Mo5Al2 (R-3m)

Mo5Al2 was modelled from Fe5Al2 (R-3m; itself a constructed crystal) by replacing Fe by Mo.

How was it computed?
VASP relaxed the cell in PBEsol, with PBE PAW potentials (Al, Mo_sv), a 500 eV cutoff, Gaussian smearing of 0.1 eV. A copy was also relaxed with the machine-learned potential SevenNet-0.

Computing times, on virtual CPUs of a shared Intel Xeon server
Method | k-points | One run
PBEsol (VASP) | 10×10×10 | not given
r2SCAN (VASP) | 10×10×10 | not given
SevenNet-0 | n/a | under 1 s on 1 CPU
PBEsol+DMFT (w2dynamics) | 10×10×10 | 25 min on 8 CPUs
One run is the wall time to compute the 7-atom cell from scratch, at fixed geometry with those k-points, plus any analysis of its bands, orbitals and charges, which differs between methods. DMFT's k-points and times are for primitive cells, which can have fewer atoms, and one run covers its bands and all the iterations of its loop.

The density of states is a broadened average over interpolated bands, and can be 20% or more from the value at the Fermi level itself.

Where are the atoms?
The crystal is trigonal (R-3m). Its primitive cell in POSCAR format:
Mo5Al2
1.0
-4.4168 0 0
2.2084 -3.825 0
2.2084 1.275 6.2901
Al Mo
2 5
Direct
0.8567 0.4283 0.285
0.1433 0.5717 0.715
0 0 0
0.303 0.1515 0.4545
0.697 0.8485 0.5455
0.5751 0.2875 0.8626
0.4249 0.7125 0.1374

What does the calculation predict?
Method | Formation energy (eV/atom) | Volume per atom (Å³) | Density of states at E_F (states/eV per atom)
PBEsol | −0.080 | 15.18 | 0.64
SevenNet-0 | −0.124 | 15.64 | n/a

It has no band gap in PBEsol, and the states at the Fermi level are mainly Mo d. Dynamical mean-field theory (PBEsol+DMFT in w2dynamics; U = 3.2 eV and J = 0.53 eV on Mo d) describes the paramagnet at 600 K. Such results depend on U and J. The paramagnet is a Fermi liquid. It has a mass enhancement of 1.1 and no large unscreened d moment.

What is known of its stability?
At 0 K, SevenNet-0 finds it unstable, with imaginary vibration at the zone centre (down to 37i cm⁻¹).